Relaxed structures: amorphous B55C35H10 at 2.735 g/cm³

A learned potential made each cell by melting and quenching, and DFT then relaxed it at 0 K.

A cell of the glass, at a fixed density (B59C38H11), relaxed in r2SCAN+rVV10:
108
Lattice="8.755 0 0 0 8.755 0 0 0 8.755" pbc="T T T"
C 6.826 1.351 0.017
B 5.031 4.716 0.009
B 3.989 1.706 0.317
H 1.187 2.44 0.268
B 0.64 0.653 0.388
B 0.654 6.329 0.481
B 2.283 5.949 0.584
B 7.609 3.807 0.746
B 3.187 0.185 0.774
C 5.573 1.494 0.83
C 7.998 0.988 0.973
B 6.266 6.926 1.018
B 4.356 7.557 1.033
B 3.333 3.142 1.115
B 1.498 2.976 1.286
B 0.532 4.537 1.276
B 2.296 4.467 1.318
C 5.811 5.273 1.288
H 8.256 1.97 1.394
C 1.755 8.742 1.426
B 4.651 0.562 1.535
H 5.711 2.35 1.471
B 1.422 7.222 1.692
C 6.76 4.256 1.952
B 8.598 6.691 2.063
C 7.22 7.48 2.147
B 7.672 0.194 2.273
B 2.61 6.024 2.304
H 6.159 3.455 2.361
C 3.959 6.877 2.396
C 3.905 3.328 2.573
C 5.121 5.929 2.616
C 1.531 2.247 2.692
C 0.249 5.2 2.692
C 1.576 0.724 2.784
H 6.748 1.323 2.802
C 4.44 0.728 3.039
C 1.175 6.386 3.032
B 7.488 4.971 3.123
B 2.913 4.481 3.197
B 4.705 4.62 3.339
B 6.303 6.793 3.259
B 4.007 8.054 3.422
B 0.196 0.429 3.55
H 5.432 0.621 3.498
B 4.155 2.142 3.546
C 2.611 2.944 3.453
B 0.246 2.302 3.592
H 7.103 5.955 3.722
B 7.465 1.284 3.798
B 8.742 4.083 3.976
B 1.841 0.357 4.382
B 1.345 6.98 4.43
C 5.583 4.133 4.501
B 7.958 2.73 4.733
B 7.113 4.209 4.666
H 8.427 6.263 4.685
C 5.99 7.533 4.681
C 0.565 8.251 4.736
H 0.737 4.427 4.83
B 2.887 4.943 4.84
C 4.463 7.789 4.832
B 3.167 2.483 4.923
B 6.882 0.032 5.093
B 4.801 2.959 5.174
C 2.298 6.245 5.411
C 2.843 1.007 5.491
B 6.827 1.728 5.513
B 4.722 4.782 5.524
B 7.72 5.774 5.504
C 4.219 0.273 5.627
B 3.7 6.84 5.718
C 3.431 3.83 5.825
H 7.476 4.569 5.847
C 6.425 6.598 5.763
C 8.282 8.352 5.831
C 8.272 1.998 6.145
B 5.517 0.843 6.269
C 5.602 2.375 6.316
C 8.729 0.756 6.546
C 5.342 5.89 6.456
B 7.759 7.099 6.62
B 0.117 5.692 6.747
C 1.648 6.033 6.726
B 2.32 1.092 6.96
B 1.74 4.585 7.189
C 4.359 6.904 7.18
B 8.268 2.985 7.297
C 3.057 3.666 7.292
B 4.529 8.623 7.291
H 2.416 2.775 7.426
C 0.323 4.216 7.381
B 6.012 3.382 7.476
C 5.911 4.97 7.471
C 0.973 0.795 7.577
B 6.245 0.228 7.776
C 3.38 0.647 8.001
B 1.846 6.88 7.978
B 6.935 7.452 8.114
B 2.023 8.491 8.105
B 8.306 6.689 8.162
C 7.2 2.784 8.369
B 4.254 3.21 8.369
B 5.277 7.561 8.377
B 6.815 5.66 8.523
B 3.74 6.402 8.531
B 8.465 5.024 8.58
B 3.328 4.621 8.67

A cell of the glass, at a fixed density (B61C38H11), relaxed in r2SCAN+rVV10:
110
Lattice="8.8117 0 0 0 8.8117 0 0 0 8.8117" pbc="T T T"
B 8.053 6.979 0.02
B 7.438 1.578 0.119
B 7.193 4.373 0.061
C 0.283 8.096 0.317
C 2.011 0.909 0.449
B 5.847 2.089 0.548
H 2.109 5 0.471
B 3.917 6.866 0.635
B 6.631 7.763 0.688
C 1.277 2.182 0.816
B 7.38 2.946 0.912
B 4.724 5.331 0.949
B 7.901 0.222 0.999
B 4.63 0.812 1.019
B 8.137 5.476 1.019
B 2.916 5.592 1.163
B 8.548 1.762 1.464
B 5.411 6.824 1.537
C 1.005 7.885 1.599
C 1.898 0.148 1.706
C 2.155 3.052 1.704
B 7.306 6.745 1.734
B 2.553 7.206 1.748
B 1.601 4.47 1.853
B 4.162 7.976 1.927
B 4.856 2.194 1.968
C 3.606 3.12 2.077
H 6.385 3.762 2.349
C 0.152 4.674 2.256
B 8.339 3.246 2.353
B 3.831 4.639 2.351
B 5.263 5.464 2.636
B 7.774 0.559 2.801
B 4.695 0.668 2.782
H 5.586 2.439 2.846
B 7.618 5.408 2.76
B 2.52 5.766 2.867
B 0.108 7.891 2.919
B 2.025 0.722 3.108
C 6.404 4.567 3.107
B 2.676 2.413 3.158
B 4.914 7.053 3.196
C 7.753 6.894 3.272
C 8.293 2.071 3.358
B 3.227 7.271 3.358
C 1.136 5.282 3.497
B 6.219 0.46 3.65
C 3.468 0.953 3.762
B 3.996 5.75 3.788
B 0.686 1.444 4.074
B 0.238 6.509 4.093
B 1.029 8.563 4.149
C 5.538 7.93 4.252
C 2.699 8.47 4.267
B 1.749 2.907 4.423
B 6.116 3.886 4.437
B 7.017 7.769 4.381
B 7.264 2.497 4.503
C 1.119 4.252 4.586
B 3.29 2.204 4.731
C 6.076 1.58 4.753
C 0.543 0.535 5.438
C 7.45 3.762 5.4
B 8.611 4.669 5.37
C 4.228 5.468 5.355
C 5.014 4.199 5.485
H 2.013 6.156 5.481
B 4.829 7.983 5.574
B 4.822 1.677 5.666
H 3.255 5.158 5.699
C 8.716 6.363 5.67
B 7.927 0.113 5.842
B 1.494 1.836 5.834
B 1.989 8.768 5.764
H 2.617 1.174 5.961
B 3.984 3.092 5.962
C 6.944 1.306 6.065
B 7.474 7.314 6.086
B 1.209 4.305 6.186
C 4.625 6.627 6.296
C 6.349 4.132 6.352
C 1.424 6.065 6.373
C 4.601 0.379 6.478
B 7.318 2.731 6.657
B 5.404 2.982 6.895
B 0.088 5.316 6.872
C 6.059 6.651 6.887
B 6.013 0.529 7.038
C 1.543 2.98 6.982
C 2.987 3.346 7.192
C 2.16 8.246 7.258
B 3.596 6.835 7.438
B 3.517 0.27 7.514
H 3.11 4.412 7.452
B 6.411 5.228 7.481
C 2.077 6.751 7.467
H 0.563 0.788 7.667
B 6.652 7.73 7.781
B 8.075 2.914 8.133
C 8.088 5.525 8.183
C 1.179 0.113 8.252
B 3.722 2.59 8.288
C 0.824 3.008 8.332
C 5.134 3.114 8.398
H 1.582 6.566 8.404
H 4.16 7.525 8.402
H 0.992 4.041 8.639
C 5.569 4.537 8.709
B 6.27 0.409 8.801
C 3.425 1.135 8.781

A cell of the glass, at a fixed density (B59C38H11), relaxed in r2SCAN+rVV10:
108
Lattice="8.755 0 0 0 8.755 0 0 0 8.755" pbc="T T T"
B 5.504 0.238 0.017
B 3.972 8.187 0.014
C 2.257 5.945 0.146
C 3.681 6.593 0.165
C 6.852 4.288 0.373
B 7.021 8.049 0.5
C 3.762 4.185 0.729
C 0.951 6.641 0.664
B 6.293 2.885 0.831
C 6.193 5.579 0.762
B 8.432 1.399 0.87
B 4.445 2.809 0.883
B 4.626 5.576 0.949
B 2.339 1.069 1.024
B 0.907 2.793 1.095
C 2.449 4.761 1.081
B 4.566 0.431 1.43
B 0.167 5.334 1.366
B 6.326 0.431 1.616
C 3.637 1.697 1.561
C 7.108 1.791 1.615
H 5.414 3.316 1.634
C 1.189 4.204 1.616
C 1.031 1.434 1.771
B 3.836 7.491 1.805
B 1.061 7.595 1.941
C 7.207 7.815 2.089
B 6.647 6.126 2.191
B 3.569 4.773 2.285
C 7.892 5.339 2.453
C 2.45 7.808 2.52
H 7.364 2.19 2.611
C 4.258 6.123 2.654
C 8.548 7.857 2.742
B 5.028 8.628 2.851
B 3.249 2.074 3.033
H 5.435 2.565 3.12
C 1.074 4.212 3.144
B 2.67 6.376 3.062
B 1.547 1.491 3.299
B 6.2 7.542 3.265
B 8.238 4.229 3.401
C 5.567 6.096 3.364
B 8.665 6.37 3.372
H 8.648 8.695 3.415
B 2.701 0.188 3.618
C 1.428 5.603 3.603
B 1.947 3.074 3.653
B 3.553 3.793 3.658
H 6.545 0.917 3.821
C 4.624 2.538 3.838
B 4.321 0.889 4.044
B 5.826 0.098 4.279
H 6.748 1.876 4.719
H 2.837 5.576 4.697
B 5.823 5.808 4.785
B 0.666 6.049 4.82
B 1.669 0.686 4.945
H 2.243 3.093 4.866
B 7.692 3.696 4.917
H 8.002 1.157 5.007
B 1.252 2.312 4.954
B 7.725 5.446 4.953
C 3.305 4.693 5.132
B 3.259 0.164 5.217
C 5.151 3.034 5.162
B 6.921 7.996 5.207
C 6.558 2.729 5.346
B 4.875 4.472 5.504
C 0.578 8.508 5.476
C 8.032 0.257 5.596
B 4.304 5.92 5.655
B 4.801 0.251 5.808
C 0.242 3.094 5.786
C 6.916 6.598 5.845
C 0.891 7.195 5.837
H 4.54 2.535 5.914
B 0.071 4.601 5.986
B 3.653 7.4 6.143
B 2.637 1.536 6.234
B 8.443 6.327 6.329
B 2.523 4.424 6.493
C 2.088 7.098 6.746
B 6.707 2.221 6.827
B 8.383 2.487 7.117
C 2.742 3.011 7.074
B 5.265 4.925 7.085
B 7.629 0.765 7.158
B 5.753 0.861 7.188
B 6.177 6.546 7.284
B 5.107 8.066 7.332
C 1.961 0.87 7.416
C 0.317 5.317 7.418
C 1.897 5.635 7.417
B 4.479 6.539 7.493
B 6.415 3.752 7.673
C 1.693 8.215 7.691
B 1.544 2.324 7.783
H 4.253 4.65 7.84
B 3.986 3.325 7.969
B 5.377 2.249 8.161
B 8.237 4.191 8.352
C 0.233 2.803 8.488
B 8.419 6.197 8.538
C 2.661 0.175 8.568
C 8.142 0.177 8.552
C 6.908 6.593 8.632
B 0.532 7.974 8.552

A cell of the glass, at a fixed density (B58C37H10), relaxed in r2SCAN+rVV10:
105
Lattice="8.6916 0 0 0 8.6916 0 0 0 8.6916" pbc="T T T"
B 8.677 5.117 0.005
C 1.747 7.077 0.14
C 4.238 0.267 0.295
B 8.406 2.013 0.315
B 1.259 1.227 0.37
B 6.928 6.772 0.39
B 7.042 0.876 0.465
H 4.499 7.941 0.581
B 3.826 5.35 0.692
B 2.93 3.969 0.846
B 7.81 8.05 0.784
B 0.893 8.186 0.784
C 5.321 4.985 0.978
B 4.005 2.663 1.065
H 0.033 5.512 1.108
B 2.646 6.406 1.217
B 5.633 3.312 1.302
C 6.256 5.974 1.446
B 3.566 1.147 1.557
C 7.617 1.733 1.735
C 1.886 0.869 1.824
B 0.522 2.027 1.842
B 4.324 4.147 1.904
C 1.861 4.21 1.96
C 0.661 3.503 2.144
B 8.573 7.695 2.145
B 7.406 0.239 2.212
H 4.535 7.361 2.232
C 6.606 2.666 2.337
H 6.241 8.486 2.519
C 6.554 6.236 2.734
C 2.458 6.934 2.683
B 1.409 8.118 2.819
C 8.479 4.161 2.932
C 4.396 1.244 2.968
B 1.766 5.491 2.988
C 3.858 7.365 3.08
C 5.753 1.841 3.235
B 1.426 1.263 3.348
B 2.546 3.843 3.318
B 7.947 6.581 3.319
C 7.309 3.462 3.384
C 4.207 4.063 3.482
C 0.278 5.406 3.537
B 3.924 0.038 3.688
B 6.515 0.585 3.652
B 8.31 8.196 3.709
H 6.613 4.232 3.753
B 4.679 2.595 4.013
C 5.914 6.117 4.008
C 2.08 2.617 4.139
B 3.099 5.169 4.12
B 3.314 1.567 4.236
B 4.481 6.612 4.23
C 0.826 0.212 4.274
B 5.261 4.787 4.409
H 1.038 2.675 4.459
B 7.67 2.924 4.809
B 6.828 7.083 4.922
C 6.519 8.619 5.002
B 0.407 5.243 5.11
C 3.453 6.021 5.311
B 3.628 0.346 5.428
B 4.265 1.906 5.641
B 2.638 2.614 5.641
C 8.439 3.985 5.588
B 1.123 0.141 5.846
B 5.664 2.72 5.82
B 5.218 0.18 5.867
C 5.509 4.295 5.866
B 2.282 6.886 5.897
C 7.084 2.093 6.039
C 0.983 6.28 6.085
B 3.957 7.393 6.129
H 0.786 1.527 6.191
C 7.185 0.59 6.269
C 7.102 6.429 6.281
B 6.954 4.834 6.352
C 2.61 8.384 6.412
C 1.633 2.086 6.616
B 4.182 5.22 6.554
B 8.486 7.128 6.577
B 0.768 3.393 6.734
B 3.939 3.381 6.667
C 8.52 8.665 6.774
B 7.781 3.231 6.86
C 6.024 0.103 7.199
C 4.658 6.576 7.261
B 6.097 7.154 7.35
B 7.491 6.037 7.706
B 1.035 6.171 7.745
B 3.084 0.374 7.82
H 5.272 4.112 7.824
B 3.058 4.455 7.831
C 2.26 1.668 7.911
B 1.348 4.482 7.86
B 7.285 4.356 8.01
H 4.125 6.759 8.181
B 8.569 0.413 8.322
B 3.31 2.778 8.259
B 8.664 3.457 8.252
H 2.577 7.562 8.305
C 5.605 0.936 8.428
B 5.125 2.464 8.476
C 5.962 4.016 8.637

A cell of the glass, at a fixed density (B59C37H11), relaxed in r2SCAN+rVV10:
107
Lattice="8.7232 0 0 0 8.7232 0 0 0 8.7232" pbc="T T T"
B 2.415 7.853 0.04
B 7.979 3.828 0.066
B 2.089 4.959 0.111
C 4.815 5.903 0.276
C 5.074 8.245 0.266
C 0.36 2.678 0.449
B 3.294 6.2 0.507
C 5.356 1.97 0.613
B 8.495 1.215 0.66
B 4.263 3.029 0.661
H 5.867 4.042 0.734
H 7.193 0.865 1.086
H 2.551 1.661 1.088
B 6.959 4.136 1.404
B 5.45 5.02 1.404
B 0.335 6.569 1.354
C 7.46 6.895 1.425
B 1.403 7.934 1.358
B 1.089 5.009 1.485
C 2.664 5.212 1.56
B 6.47 1.62 1.724
B 0.428 3.557 1.658
B 3.229 2.288 1.835
B 5.065 8.161 1.841
C 0.417 0.356 1.933
B 4.811 1.142 1.974
B 3.519 3.997 1.999
H 4.105 7.337 2.243
B 6.907 5.686 2.267
C 6.908 2.923 2.361
B 1.811 6.337 2.384
B 8.239 7.865 2.508
B 6.483 7.471 2.578
B 0.3 1.591 2.696
H 2.743 8.683 2.728
C 8.388 2.951 2.845
B 6.014 0.328 2.951
B 4.896 4.397 2.994
C 2.983 3.072 3.123
B 3.838 1.708 3.315
B 4.683 7.15 3.428
C 5.944 3.284 3.461
C 2.942 0.457 3.677
B 7.748 5.445 3.716
H 1.943 0.826 3.902
H 7.847 0.94 3.925
B 0.087 6.923 3.87
C 8.396 3.911 3.968
C 4.579 5.553 3.964
C 1.599 6.146 3.966
B 6.092 6.293 4.076
B 3.255 6.466 4.128
C 5.048 2.278 4.19
C 2.257 3.461 4.296
B 1.214 4.656 4.29
B 5.694 0.909 4.541
B 6.903 4.003 4.493
B 3.573 8.092 4.642
C 8.139 0.725 4.958
B 0.704 3.261 4.972
C 0.084 8.088 4.961
B 7.813 6.394 5.279
B 2.25 6.928 5.368
H 2.387 1.258 5.505
B 0.465 1.681 5.543
B 4.716 3.106 5.458
B 3.164 3.78 5.489
B 4.726 4.867 5.465
C 6.426 6.995 5.513
C 1.305 8.118 5.55
C 6.84 0.995 5.721
B 5.956 8.397 5.743
C 6.193 3.998 5.831
C 4.434 8.594 5.906
C 1.661 0.688 6.091
C 0.857 4.414 6.078
B 6.135 2.475 6.337
C 8.648 5.547 6.343
C 2.274 4.531 6.525
H 0.601 6.357 6.544
B 0.154 3.001 6.597
C 4.24 5.783 6.593
C 2.716 5.996 6.609
B 5.259 6.982 6.686
H 8.135 7.609 6.831
C 4.038 0.896 7.029
B 4.438 2.441 6.966
B 0.766 1.385 7.227
B 7.277 3.551 7.161
B 6.911 0.896 7.287
B 2.464 0.896 7.434
B 7.916 5.16 7.69
B 4.475 4.948 7.846
C 8.296 0.641 7.948
C 2.465 3.85 7.861
C 8.225 7.862 7.86
B 6.176 2.324 8.026
C 3.943 3.509 8.006
H 6.963 5.82 8.019
C 2.163 6.446 7.994
B 1.436 2.672 8.063
B 5.341 0.832 8.202
B 3.739 8.649 8.23
C 5.545 7.052 8.3
B 0.785 7.269 8.529
B 7.085 7.086 8.643
B 0.528 5.559 8.701

A cell of the glass, at a fixed density (B59C38H11), relaxed in r2SCAN+rVV10:
108
Lattice="8.755 0 0 0 8.755 0 0 0 8.755" pbc="T T T"
B 6.135 4.918 0.054
C 8.568 6.766 0.076
B 3.869 1.579 0.32
B 8.004 5.024 0.273
C 8.455 0.555 0.442
B 2.492 2.549 0.379
C 2.106 5.378 0.419
C 7.662 7.873 0.506
C 6.64 2.504 0.578
B 1.928 8.025 0.678
B 4.098 3.176 0.891
B 0.883 6.152 0.937
C 3.418 5.813 1.046
C 7.794 1.724 1.155
B 6.875 4.002 1.178
C 0.978 0.408 1.288
C 0.212 2.678 1.362
C 4.479 8.107 1.38
C 1.495 1.886 1.488
B 5.372 1.969 1.48
C 4.114 0.787 1.557
C 3.209 7.222 1.685
B 8.477 4.076 1.818
B 7.138 7.515 1.893
B 3.97 4.74 2.147
B 5.783 4.951 2.101
C 6.854 1.361 2.305
B 4.824 3.386 2.439
H 1.99 4.136 2.506
B 0.472 5.74 2.549
C 6.24 6.351 2.472
B 1.419 7.251 2.482
B 5.463 7.688 2.494
C 6.678 0.025 2.811
C 3.469 1.225 2.756
B 6.959 3.956 2.821
C 0.708 8.639 2.755
C 2.163 1.874 2.859
B 6.391 2.511 3.183
B 7.759 6.437 3.163
B 8.071 8.109 3.226
B 2.633 4.874 3.343
B 2.887 7.121 3.356
B 8.379 4.602 3.48
B 1.975 3.332 3.597
H 4.817 7.673 3.613
C 1.228 0.968 3.721
B 6.571 5.321 3.726
B 1.584 6.165 3.823
C 4.303 1.096 3.867
B 4.894 2.577 3.945
B 3.794 3.86 3.877
B 5.482 8.747 3.882
C 0.517 3.505 4.288
B 0.144 1.965 4.427
H 4.78 5.936 4.592
H 8.078 0.08 4.685
B 8.025 7.073 4.759
B 3.016 7.99 4.845
C 5.561 5.233 4.923
C 1.923 0.472 4.963
B 3.485 0.85 5.119
B 6.141 2.764 5.074
C 4.87 3.865 5.1
C 0.743 6.656 5.139
C 8.001 1.07 5.274
H 7.109 3.399 5.291
H 0.589 3.935 5.29
C 5.829 8.427 5.377
H 3.038 5.442 5.472
B 6.511 1.063 5.608
H 2.045 2.853 5.698
C 6.833 7.345 5.707
H 2.7 7.304 5.874
B 1.541 7.924 5.858
B 4.406 8.439 5.986
B 2.355 1.793 6.063
B 6.122 5.999 6.175
B 3.947 1.678 6.471
B 4.626 3.291 6.548
C 3.26 5.618 6.514
B 0.748 6.066 6.531
B 8.094 0.419 6.682
B 5.599 1.906 6.718
H 0.807 2.896 6.783
H 1.1 4.807 6.759
C 7.491 7.76 6.968
B 1.395 0.584 7.099
B 4.389 6.486 7.16
C 7.635 3.605 7.295
B 3.71 4.494 7.344
B 7.41 5.181 7.279
C 8.412 6.618 7.409
C 3.978 8 7.448
C 0.001 2.694 7.466
B 2.059 5.212 7.518
B 4.484 0.788 7.721
B 2.746 1.414 7.726
C 0.008 1.161 7.767
B 2.473 8.264 7.839
B 6.3 2.992 7.864
B 5.904 6.304 7.893
C 6.555 7.748 8.223
B 4.819 3.894 8.332
B 5.091 8.176 8.62
B 0.413 3.566 8.747
C 1.944 4.012 8.662
B 4.546 5.54 8.652
